Relaxed structures: In0.5Ga0.5P/In0.375Al0.625P on GaAs(001)

Each layer is strained to the substrate's lattice, and an alloy is one quasirandom cell.

A superlattice of the two layers (Al15Ga12In21P48), relaxed in r2SCAN:
96
Lattice="7.9917 0 0 0 7.9917 0 0 0 33.7267" pbc="T T T"
Ga 4.006 4.05 0.646
Ga 7.97 4.059 0.617
Ga 4.012 7.931 0.641
In 7.97 7.928 0.662
P 1.988 4.031 1.902
P 5.992 4.106 1.98
P 2.112 7.97 2.017
P 5.874 7.877 2.096
In 2.04 2.043 3.462
In 5.958 2.033 3.461
In 2.031 5.959 3.516
Ga 5.95 5.951 3.465
P 7.867 5.991 4.836
P 0.003 1.991 4.936
P 4.114 5.885 4.959
P 4.001 2.112 5.058
Ga 4.041 4.032 6.424
In 7.955 4.025 6.415
In 4.034 7.963 6.42
In 7.946 7.953 6.419
P 2.107 4.102 7.781
P 5.889 3.997 7.9
P 1.994 7.879 7.897
P 5.99 0.005 8.015
In 2.033 2.03 9.249
Ga 2.038 5.953 9.243
Ga 5.955 2.034 9.268
Ga 5.963 5.962 9.256
P 0.003 5.881 10.511
P 7.884 2.112 10.611
P 4.001 5.992 10.622
P 4.102 1.989 10.722
Ga 4.027 4.02 11.971
Ga 7.952 4.029 11.977
Ga 4.039 7.956 12.003
In 7.959 7.963 11.962
P 2.005 3.985 13.219
P 2.094 0.016 13.325
P 5.975 4.093 13.345
P 5.908 7.888 13.451
In 2.038 2.036 14.832
In 5.96 2.028 14.837
In 2.03 5.962 14.779
Ga 5.954 5.956 14.809
P 7.897 5.897 16.156
P 0.004 2.089 16.328
P 4.084 5.976 16.27
P 3.998 2.003 16.441
Al 7.973 4.053 17.628
Al 4.015 7.931 17.648
Al 4.014 4.047 17.657
In 7.975 7.93 17.667
P 1.994 4.129 18.932
P 5.998 4.108 18.972
P 2.115 7.869 19.05
P 5.876 7.885 19.091
In 2.036 2.037 20.388
In 5.959 2.036 20.434
Al 2.029 5.96 20.441
Al 5.964 5.959 20.454
P 0.004 5.989 21.714
P 3.993 5.876 21.828
P 0.014 1.994 21.87
P 3.984 2.104 21.985
In 0.005 4.029 23.332
Al 3.993 4.024 23.329
In 0.005 7.951 23.328
In 3.993 7.954 23.326
P 2.11 4.009 24.765
P 5.883 4.008 24.76
P 1.999 7.987 24.878
P 5.995 7.987 24.873
Al 2.03 2.033 26.12
Al 5.962 2.032 26.119
Al 2.03 5.967 26.112
Al 5.962 5.967 26.111
P 0.002 5.877 27.343
P 0.001 2.114 27.39
P 3.996 1.996 27.503
P 3.994 6.001 27.459
Al 0.004 4.025 28.799
Al 3.993 4.025 28.787
In 0.005 7.967 28.779
Al 3.992 7.965 28.819
P 2.011 4.085 30.111
P 5.981 4.095 30.093
P 2.09 7.908 30.223
P 5.902 7.899 30.206
In 2.032 2.035 31.62
In 5.961 2.035 31.573
Al 2.026 5.961 31.568
Al 5.964 5.961 31.561
P 7.987 5.905 32.841
P 3.999 5.975 32.945
P 7.97 2.09 33.068
P 4.021 2.003 33.169
